Relaxed structures: R3m MoS2(0001) on P42/mbc PdSe(001)

15 cells of MoS2(0001) on 1 of PdSe(001), with [5-720] along [100]; the film is strained by +3.7% and −0.2% in the plane and −0.4% along its normal. The learned potential PET-MAD placed the film on the substrate, for up to three pairs of terminations. DFT then relaxed up to 6 Å on each side of the interface, with the rest of the substrate held and the rest of the film rigid, and the same atoms of each slab alone.

The interface (60 Mo, 84 Pd, 120 S and 84 Se atoms), relaxed in r2SCAN+rVV10:
348
Lattice="11.6486 0 0 0 11.6486 0 0 0 60.48" pbc="T T F"
Pd 10.362 0.346 6.659
Pd 1.305 11.258 6.673
Pd 8.45 2.613 7.024
Pd 3.193 8.982 7.036
Se 1.117 4.652 7.748
Se 2.097 1.542 7.819
Se 7.827 4.783 7.779
Se 3.822 6.82 7.801
Se 10.528 6.954 7.757
Se 9.543 10.087 7.821
Se 4.728 10.583 7.936
Se 6.909 1.041 7.96
Pd 10.295 4.548 8.014
Pd 1.351 7.054 8.029
Pd 4.485 1.405 8.129
Se 4.578 3.84 8.067
Se 7.072 7.784 8.066
Pd 7.15 10.222 8.11
Se 10.492 2.104 8.206
Se 1.147 9.497 8.213
Pd 2.668 4.202 9.615
Pd 8.984 7.452 9.617
Pd 8.55 1.649 9.716
Pd 6.356 4.334 9.698
Pd 5.296 7.303 9.706
Pd 3.091 9.992 9.707
Pd 0.622 1.546 9.785
Pd 11.021 10.093 9.786
Se 4.518 3.783 11.238
Se 7.135 7.867 11.24
Se 10.388 2.063 11.318
Se 1.26 9.584 11.318
Se 6.963 1.124 11.448
Pd 4.521 1.325 11.415
Se 1.119 4.692 11.418
Se 10.53 6.956 11.421
Pd 7.124 10.322 11.423
Se 4.683 10.523 11.437
Pd 10.325 4.515 11.461
Pd 1.322 7.13 11.458
Se 7.883 4.546 11.629
Se 3.765 7.102 11.631
Se 2.105 1.283 11.665
Se 9.54 10.367 11.667
Pd 10.135 0.525 13.199
Pd 7.484 2.697 13.199
Pd 1.66 3.127 13.199
Pd 4.311 5.299 13.199
Pd 7.338 6.35 13.199
Pd 9.989 8.522 13.199
Pd 4.165 8.951 13.199
Pd 1.513 11.123 13.199
Se 2.063 1.281 14.78
Se 7.888 4.544 14.78
Se 3.761 7.105 14.78
Se 9.585 10.368 14.78
Se 6.948 1.124 14.956
Pd 4.51 1.314 14.956
Pd 10.335 4.51 14.956
Se 1.124 4.7 14.956
Se 10.525 6.948 14.956
Pd 1.314 7.138 14.956
Pd 7.138 10.335 14.956
Se 4.7 10.525 14.956
Se 10.368 2.063 15.131
Se 4.544 3.761 15.131
Se 7.105 7.888 15.131
Se 1.281 9.585 15.131
Pd 0.525 1.513 16.712
Pd 8.522 1.66 16.712
Pd 2.697 4.165 16.712
Pd 6.35 4.311 16.712
Pd 5.299 7.338 16.712
Pd 8.951 7.484 16.712
Pd 3.127 9.989 16.712
Pd 11.123 10.135 16.712
Se 10.368 2.063 18.293
Se 4.544 3.761 18.293
Se 7.105 7.888 18.293
Se 1.281 9.585 18.293
Se 6.948 1.124 18.468
Pd 4.51 1.314 18.468
Pd 10.335 4.51 18.468
Se 1.124 4.7 18.468
Se 10.525 6.948 18.468
Pd 1.314 7.138 18.468
Pd 7.138 10.335 18.468
Se 4.7 10.525 18.468
Se 2.063 1.281 18.644
Se 7.888 4.544 18.644
Se 3.761 7.105 18.644
Se 9.585 10.368 18.644
Pd 10.135 0.525 20.225
Pd 7.484 2.697 20.225
Pd 1.66 3.127 20.225
Pd 4.311 5.299 20.225
Pd 7.338 6.35 20.225
Pd 9.989 8.522 20.225
Pd 4.165 8.951 20.225
Pd 1.513 11.123 20.225
Se 2.063 1.281 21.806
Se 7.888 4.544 21.806
Se 3.761 7.105 21.806
Se 9.585 10.368 21.806
Se 6.948 1.124 21.981
Pd 4.51 1.314 21.981
Pd 10.335 4.51 21.981
Se 1.124 4.7 21.981
Se 10.525 6.948 21.981
Pd 1.314 7.138 21.981
Pd 7.138 10.335 21.981
Se 4.7 10.525 21.981
Se 10.368 2.063 22.156
Se 4.544 3.761 22.156
Se 7.105 7.888 22.156
Se 1.281 9.585 22.156
Pd 0.525 1.513 23.738
Pd 8.522 1.66 23.738
Pd 2.697 4.165 23.738
Pd 6.35 4.311 23.738
Pd 5.299 7.338 23.738
Pd 8.951 7.484 23.738
Pd 3.127 9.989 23.738
Pd 11.123 10.135 23.738
Se 10.372 2.031 25.311
Se 4.541 3.783 25.315
Se 7.106 7.908 25.301
Se 1.28 9.603 25.313
Se 6.934 1.126 25.456
Pd 4.501 1.349 25.507
Pd 10.358 4.485 25.496
Se 1.143 4.721 25.527
Se 10.528 6.918 25.512
Pd 1.312 7.159 25.516
Pd 7.136 10.334 25.493
Se 4.697 10.559 25.471
Se 7.906 4.559 25.615
Se 2.057 1.356 25.704
Se 3.761 7.145 25.662
Se 9.578 10.258 25.706
Pd 10.118 0.462 27.202
Pd 7.512 2.713 27.169
Pd 4.257 5.319 27.231
Pd 7.463 6.401 27.207
Pd 4.196 8.996 27.226
Pd 1.563 11.143 27.22
Pd 1.668 3.199 27.345
Pd 9.997 8.405 27.353
Se 7.947 4.535 28.768
Se 3.864 7.18 28.837
Se 7.033 1.063 28.879
Se 2.045 1.285 28.859
Pd 4.503 1.386 28.869
Pd 10.403 4.459 28.893
Pd 1.403 7.126 28.875
Se 9.617 10.328 28.867
Se 10.56 2.018 29.026
Pd 7.144 10.233 28.952
Se 4.665 10.562 28.985
Se 1.202 9.577 29.066
Se 4.345 3.835 29.213
Se 1.172 4.706 29.213
Se 10.636 6.9 29.187
Se 7.422 7.828 29.203
Pd 5.854 5.955 29.654
Pd 6.474 3.21 30.324
Pd 8.836 1.182 30.513
Pd 2.875 10.415 30.63
S 7.443 0.513 32.432
S 10.463 1.285 32.409
S 1.972 2.07 32.373
S 5.123 2.84 32.398
S 8.168 3.607 32.406
S 11.275 4.378 32.392
S 2.747 5.161 32.378
S 5.852 5.939 32.358
S 8.96 6.707 32.385
S 0.42 7.476 32.384
S 3.527 8.239 32.38
S 6.637 9.039 32.383
S 9.736 9.809 32.402
S 1.198 10.602 32.388
S 4.304 11.381 32.389
Mo 0.68 0.762 33.915
Mo 3.768 1.537 33.92
Mo 1.445 3.858 33.92
Mo 4.554 4.646 33.924
Mo 7.645 5.421 33.933
Mo 10.764 6.181 33.93
Mo 2.223 6.955 33.93
Mo 5.331 7.733 33.919
Mo 8.436 8.507 33.931
Mo 11.543 9.277 33.922
Mo 3.006 10.054 33.94
Mo 6.113 10.828 33.927
Mo 6.893 2.306 33.975
Mo 9.981 3.092 33.956
Mo 9.224 11.597 33.974
S 7.407 0.477 35.49
S 10.534 1.278 35.476
S 1.974 2.054 35.458
S 5.062 2.839 35.469
S 8.184 3.629 35.49
S 11.301 4.389 35.474
S 2.746 5.155 35.463
S 5.848 5.944 35.464
S 8.96 6.709 35.468
S 0.42 7.484 35.467
S 3.531 8.255 35.465
S 6.63 9.033 35.465
S 9.751 9.785 35.484
S 1.197 10.597 35.451
S 4.304 11.373 35.454
S 2.534 0.284 38.524
S 5.64 1.06 38.524
S 8.746 1.837 38.524
S 0.204 2.614 38.524
S 3.31 3.39 38.524
S 6.417 4.167 38.524
S 9.523 4.943 38.524
S 0.981 5.72 38.524
S 4.087 6.497 38.524
S 7.193 7.273 38.524
S 10.299 8.05 38.524
S 1.757 8.826 38.524
S 4.863 9.603 38.524
S 7.97 10.379 38.524
S 11.076 11.156 38.524
Mo 7.445 0.534 40.065
Mo 10.552 1.311 40.065
Mo 2.009 2.088 40.065
Mo 5.115 2.864 40.065
Mo 8.222 3.641 40.065
Mo 11.328 4.417 40.065
Mo 2.786 5.194 40.065
Mo 5.892 5.971 40.065
Mo 8.998 6.747 40.065
Mo 0.456 7.524 40.065
Mo 3.562 8.3 40.065
Mo 6.669 9.077 40.065
Mo 9.775 9.853 40.065
Mo 1.233 10.63 40.065
Mo 4.339 11.406 40.065
S 2.534 0.283 41.605
S 5.64 1.06 41.605
S 8.746 1.837 41.605
S 0.204 2.613 41.605
S 3.31 3.39 41.605
S 6.417 4.166 41.605
S 9.523 4.943 41.605
S 0.981 5.72 41.605
S 4.087 6.496 41.605
S 7.193 7.273 41.605
S 10.3 8.049 41.605
S 1.757 8.826 41.605
S 4.864 9.602 41.605
S 7.97 10.379 41.605
S 11.076 11.155 41.605
S 9.264 0.025 44.699
S 0.722 0.802 44.699
S 3.828 1.578 44.699
S 6.934 2.355 44.699
S 10.041 3.131 44.699
S 1.498 3.908 44.699
S 4.604 4.685 44.699
S 7.711 5.461 44.699
S 10.817 6.238 44.699
S 2.275 7.014 44.699
S 5.381 7.791 44.699
S 8.487 8.567 44.699
S 11.594 9.344 44.699
S 3.051 10.121 44.699
S 6.158 10.897 44.699
Mo 2.527 0.276 46.241
Mo 5.633 1.052 46.241
Mo 8.739 1.829 46.241
Mo 0.197 2.605 46.241
Mo 3.304 3.382 46.241
Mo 6.41 4.159 46.241
Mo 9.516 4.935 46.241
Mo 0.974 5.712 46.241
Mo 4.08 6.488 46.241
Mo 7.186 7.265 46.241
Mo 10.293 8.041 46.241
Mo 1.75 8.818 46.241
Mo 4.857 9.595 46.241
Mo 7.963 10.371 46.241
Mo 11.069 11.148 46.241
S 9.264 0.025 47.781
S 0.722 0.801 47.781
S 3.828 1.578 47.781
S 6.934 2.354 47.781
S 10.041 3.131 47.781
S 1.498 3.908 47.781
S 4.605 4.684 47.781
S 7.711 5.461 47.781
S 10.817 6.237 47.781
S 2.275 7.014 47.781
S 5.381 7.79 47.781
S 8.488 8.567 47.781
S 11.594 9.344 47.781
S 3.052 10.12 47.781
S 6.158 10.897 47.781
S 7.479 0.567 50.807
S 10.585 1.343 50.807
S 2.043 2.12 50.807
S 5.149 2.896 50.807
S 8.255 3.673 50.807
S 11.361 4.449 50.807
S 2.819 5.226 50.807
S 5.926 6.003 50.807
S 9.032 6.779 50.807
S 0.489 7.556 50.807
S 3.596 8.332 50.807
S 6.702 9.109 50.807
S 9.808 9.886 50.807
S 1.266 10.662 50.807
S 4.372 11.439 50.807
Mo 9.283 0.042 52.347
Mo 0.741 0.819 52.347
Mo 3.847 1.595 52.347
Mo 6.953 2.372 52.347
Mo 10.06 3.148 52.347
Mo 1.517 3.925 52.347
Mo 4.624 4.702 52.347
Mo 7.73 5.478 52.347
Mo 10.836 6.255 52.347
Mo 2.294 7.031 52.347
Mo 5.4 7.808 52.347
Mo 8.507 8.585 52.347
Mo 11.613 9.361 52.347
Mo 3.07 10.138 52.347
Mo 6.177 10.914 52.347
S 7.479 0.567 53.887
S 10.585 1.344 53.887
S 2.043 2.12 53.887
S 5.149 2.897 53.887
S 8.255 3.674 53.887
S 11.362 4.45 53.887
S 2.82 5.227 53.887
S 5.926 6.003 53.887
S 9.032 6.78 53.887
S 0.49 7.556 53.887
S 3.596 8.333 53.887
S 6.702 9.11 53.887
S 9.809 9.886 53.887
S 1.266 10.663 53.887
S 4.373 11.439 53.887

The strained slab of R3m MoS2(0001) alone (60 Mo and 120 S atoms), relaxed in r2SCAN+rVV10:
180
Lattice="11.6486 0 0 0 11.6486 0 0 0 34.56" pbc="T T F"
S 7.397 0.492 6.537
S 10.504 1.269 6.537
S 1.962 2.045 6.537
S 5.068 2.821 6.537
S 8.174 3.598 6.537
S 11.28 4.375 6.537
S 2.738 5.152 6.536
S 5.844 5.928 6.536
S 8.95 6.705 6.537
S 0.409 7.482 6.537
S 3.515 8.258 6.537
S 6.621 9.034 6.537
S 9.727 9.811 6.537
S 1.185 10.587 6.537
S 4.291 11.364 6.536
Mo 0.659 0.743 8.073
Mo 3.765 1.519 8.073
Mo 6.872 2.296 8.073
Mo 9.978 3.073 8.073
Mo 1.436 3.849 8.073
Mo 4.542 4.625 8.073
Mo 7.648 5.402 8.073
Mo 10.755 6.179 8.073
Mo 2.212 6.955 8.073
Mo 5.318 7.732 8.073
Mo 8.424 8.509 8.073
Mo 11.531 9.285 8.073
Mo 2.989 10.062 8.073
Mo 6.095 10.838 8.073
Mo 9.201 11.615 8.073
S 7.397 0.491 9.609
S 10.504 1.268 9.609
S 1.962 2.045 9.609
S 5.067 2.821 9.609
S 8.174 3.598 9.609
S 11.28 4.375 9.609
S 2.738 5.151 9.609
S 5.844 5.928 9.609
S 8.951 6.704 9.609
S 0.409 7.481 9.609
S 3.514 8.257 9.609
S 6.621 9.034 9.609
S 9.727 9.81 9.609
S 1.185 10.587 9.609
S 4.291 11.363 9.609
S 2.502 0.26 12.656
S 5.608 1.036 12.656
S 8.714 1.813 12.656
S 0.172 2.59 12.656
S 3.278 3.366 12.656
S 6.384 4.143 12.656
S 9.491 4.919 12.656
S 0.948 5.696 12.656
S 4.055 6.472 12.656
S 7.161 7.249 12.656
S 10.267 8.025 12.656
S 1.725 8.802 12.656
S 4.831 9.579 12.656
S 7.938 10.355 12.656
S 11.044 11.132 12.656
Mo 7.413 0.51 14.198
Mo 10.519 1.287 14.198
Mo 1.977 2.063 14.198
Mo 5.083 2.84 14.198
Mo 8.19 3.617 14.198
Mo 11.296 4.393 14.198
Mo 2.753 5.17 14.198
Mo 5.86 5.946 14.198
Mo 8.966 6.723 14.198
Mo 0.424 7.5 14.198
Mo 3.53 8.276 14.198
Mo 6.636 9.053 14.198
Mo 9.743 9.829 14.198
Mo 1.2 10.606 14.198
Mo 4.307 11.382 14.198
S 2.502 0.259 15.738
S 5.608 1.036 15.738
S 8.714 1.812 15.738
S 0.172 2.589 15.738
S 3.278 3.366 15.738
S 6.385 4.142 15.738
S 9.491 4.919 15.738
S 0.949 5.695 15.738
S 4.055 6.472 15.738
S 7.161 7.248 15.738
S 10.267 8.025 15.738
S 1.725 8.802 15.738
S 4.831 9.578 15.738
S 7.938 10.355 15.738
S 11.044 11.131 15.738
S 9.232 0.001 18.832
S 0.69 0.777 18.832
S 3.796 1.554 18.832
S 6.902 2.331 18.832
S 10.008 3.107 18.832
S 1.466 3.884 18.832
S 4.572 4.66 18.832
S 7.679 5.437 18.832
S 10.785 6.213 18.832
S 2.243 6.99 18.832
S 5.349 7.767 18.832
S 8.455 8.543 18.832
S 11.562 9.32 18.832
S 3.019 10.096 18.832
S 6.125 10.873 18.832
Mo 2.495 0.251 20.373
Mo 5.601 1.028 20.373
Mo 8.707 1.805 20.373
Mo 0.165 2.581 20.373
Mo 3.271 3.358 20.373
Mo 6.378 4.134 20.373
Mo 9.484 4.911 20.373
Mo 0.942 5.688 20.373
Mo 4.048 6.464 20.373
Mo 7.154 7.241 20.373
Mo 10.26 8.017 20.373
Mo 1.718 8.794 20.373
Mo 4.824 9.57 20.373
Mo 7.931 10.347 20.373
Mo 11.037 11.123 20.373
S 9.232 0 21.914
S 0.69 0.777 21.914
S 3.796 1.554 21.914
S 6.902 2.33 21.914
S 10.008 3.107 21.914
S 1.466 3.883 21.914
S 4.572 4.66 21.914
S 7.679 5.436 21.914
S 10.785 6.213 21.914
S 2.243 6.99 21.914
S 5.349 7.766 21.914
S 8.455 8.543 21.914
S 11.562 9.319 21.914
S 3.019 10.096 21.914
S 6.126 10.873 21.914
S 7.447 0.542 24.94
S 10.553 1.319 24.94
S 2.01 2.095 24.94
S 5.117 2.872 24.94
S 8.223 3.649 24.94
S 11.329 4.425 24.94
S 2.787 5.202 24.94
S 5.893 5.978 24.94
S 9 6.755 24.94
S 0.457 7.532 24.94
S 3.564 8.308 24.94
S 6.67 9.085 24.94
S 9.776 9.861 24.94
S 1.234 10.638 24.94
S 4.34 11.414 24.94
Mo 9.251 0.018 26.48
Mo 0.709 0.795 26.48
Mo 3.815 1.571 26.48
Mo 6.921 2.348 26.48
Mo 10.027 3.124 26.48
Mo 1.485 3.901 26.48
Mo 4.591 4.678 26.48
Mo 7.698 5.454 26.48
Mo 10.804 6.231 26.48
Mo 2.262 7.007 26.48
Mo 5.368 7.784 26.48
Mo 8.474 8.56 26.48
Mo 11.581 9.337 26.48
Mo 3.038 10.114 26.48
Mo 6.145 10.89 26.48
S 7.447 0.543 28.02
S 10.553 1.32 28.02
S 2.011 2.096 28.02
S 5.117 2.873 28.02
S 8.223 3.649 28.02
S 11.33 4.426 28.02
S 2.787 5.202 28.02
S 5.894 5.979 28.02
S 9 6.756 28.02
S 0.458 7.532 28.02
S 3.564 8.309 28.02
S 6.67 9.085 28.02
S 9.776 9.862 28.02
S 1.234 10.639 28.02
S 4.34 11.415 28.02
